Relaxed structures from a DFT study of the aqueous cleavage of the Si-O bond of SiF3-OB(OH)2 (a cluster model of borosilicate glass) by HF with H3O⁺; 3 further explicit waters, its parts already together

They can include metastable forms and fragments. Learned potentials proposed many of the starting structures.

The reactants' complex (1 B, 4 F, 12 H, 7 O and 1 Si atoms, charge +1, singlet), relaxed in B3LYP-D4 in a continuum of water:
25
pbc="F F F"
O -0.664 -1.4 -0.86
B 0.191 -1.714 0.155
O 1.364 -2.363 -0.06
O -0.147 -1.384 1.455
Si 0.172 -0.78 2.876
F 1.691 -0.865 3.318
F -0.333 0.709 3.056
F -0.627 -1.618 3.964
F 0.215 1.95 -2.701
O 0.215 -0.369 -3.209
O 1.639 0.965 1.008
O -2.419 0.475 0.057
O -0.343 2.039 -0.201
H -1.414 -0.826 -0.567
H 1.532 -2.569 -0.993
H -0.134 2.042 -1.186
H -0.074 -0.831 -2.379
H 0.238 0.912 -2.948
H 1.11 -0.694 -3.403
H 2.265 0.541 0.399
H 2.163 1.621 1.496
H -1.163 1.458 -0.065
H -3.193 0.751 -0.461
H -2.742 0.344 0.965
H 0.456 1.607 0.282

The products' complex (1 B, 4 F, 12 H, 7 O and 1 Si atoms, charge +1, singlet), relaxed in B3LYP-D4 in a continuum of water:
25
pbc="F F F"
O 0.014 1.211 3.232
B 0.492 0.267 2.374
O -0.195 -0.926 2.246
O 1.642 0.382 1.633
Si -0.459 2.101 -1.123
F -1.001 1.311 0.179
F -1.52 2.343 -2.317
F -0.746 3.583 -0.453
F 1.12 2.406 -1.284
O 1.838 -0.886 -0.772
O -0.088 0.476 -1.924
O -1.918 -1.434 -1.608
O -0.117 -2.344 0.067
H 0.542 2.021 3.287
H -1 -0.974 2.785
H -2.767 -1.15 -1.228
H 0.72 -1.939 -0.344
H -2.143 -2.015 -2.354
H 1.983 -0.419 0.088
H 0.723 -0.01 -1.577
H -0.832 -0.194 -1.915
H 2.705 -1.126 -1.134
H -0.88 -2.064 -0.538
H 2.11 1.224 1.736
H -0.22 -1.843 0.944

An intermediate (1 B, 4 F, 12 H, 7 O and 1 Si atoms, charge +1, singlet), relaxed in B3LYP-D4 in a continuum of water:
25
pbc="F F F"
O -0.775 0.565 -0.186
B -0.035 -0.477 0.307
O -0.668 -1.551 0.897
O 1.318 -0.391 0.183
Si 2.67 -1.258 0.586
F 3.416 -0.982 2.005
F 3.278 -2.354 -0.453
F 1.766 -2.501 1.329
F 3.651 -0.067 -0.135
O -3.528 0.527 0.031
O 0.423 2.611 -1.185
O -3.192 -1.722 1.171
O 2.793 2.03 -1.597
H -1.757 0.534 -0.101
H -0.026 -2.216 1.218
H 3.08 1.243 -1.078
H -3.927 1.232 0.569
H -0.073 1.815 -0.781
H -4.006 0.536 -0.816
H 0.398 3.337 -0.536
H -3.462 -0.839 0.711
H -3.564 -2.464 0.658
H -2.166 -1.751 1.089
H 1.453 2.342 -1.356
H 2.932 1.798 -2.53

An intermediate (1 B, 4 F, 12 H, 7 O and 1 Si atoms, charge +1, singlet), relaxed in B3LYP-D4 in a continuum of water:
25
pbc="F F F"
O 2.074 -2.041 -0.407
B 1.704 -0.746 -0.377
O 2.408 0.199 0.322
O 0.564 -0.289 -1.059
Si -1.15 -1.174 -1.337
F -0.272 -2.575 -1.604
F -1.811 0.277 -0.867
F -1.082 -0.728 -2.928
F -2.602 -1.96 -1.416
O -1.229 0.381 2.245
O -0.982 -1.579 0.492
O 0.229 2.334 -1.098
O 0.706 1.917 1.428
H 1.447 -2.591 -0.913
H 3.208 -0.14 0.755
H -2.093 0.827 2.223
H 0.422 2.256 0.518
H -0.653 2.582 -1.422
H -1.112 0.086 3.165
H -1.35 -2.419 0.812
H -1.155 -0.861 1.173
H -0.062 1.348 1.786
H 0.863 2.899 -1.569
H 0.478 0.712 -1.123
H 1.451 1.285 1.202

An intermediate (1 B, 4 F, 12 H, 7 O and 1 Si atoms, charge +1, singlet), relaxed in B3LYP-D4 in a continuum of water:
25
pbc="F F F"
O 2.713 0.885 -1.046
B 1.638 1.014 -0.216
O 1.812 1.525 1.051
O 0.353 0.669 -0.575
Si -0.182 -0.545 -1.72
F -1.332 -1.137 -0.571
F -1.372 0.427 -2.362
F 0.908 -0.071 -2.913
F 0.889 -1.718 -1.194
O -1.379 1.851 0.772
O -0.14 0.729 2.764
O -0.833 -1.894 -2.939
O -0.792 -1.547 1.885
H 2.449 0.558 -1.926
H 2.722 1.795 1.247
H 0.716 1.02 2.358
H -2.28 1.538 0.569
H -0.682 1.35 0.139
H -1.134 1.526 1.692
H -0.487 -0.638 2.299
H -0.096 0.893 3.72
H -1.764 -1.819 -3.211
H -0.679 -2.821 -2.684
H -0.058 -2.185 1.956
H -0.989 -1.405 0.904
